Relaxed crystal structures

CuCdAlS3 (C222), relaxed in HSE06:
{"group": "C222", "cell": {"a": 5.457, "b": 16.5, "c": 5.536}, "sites": [["Cd", "2a", 0, 0, 0], ["Cd", "2c", 0.5, 0, 0.5], ["Cu", "4g", 0, 0.3251, 0], ["Al", "4h", 0, 0.1728, 0.5], ["S", "8l", 0.2432, 0.0978, 0.2537], ["S", "4k", 0.25, 0.25, 0.7369]]}

CuAlGeSe4 (I-4), relaxed in HSE06:
{"group": "I-4", "cell": {"a": 5.561, "c": 10.688}, "sites": [["Cu", "2a", 0, 0, 0], ["Al", "2c", 0, 0.5, 0.25], ["Ge", "2b", 0, 0, 0.5], ["Se", "8g", 0.2336, 0.254, 0.6318]]}
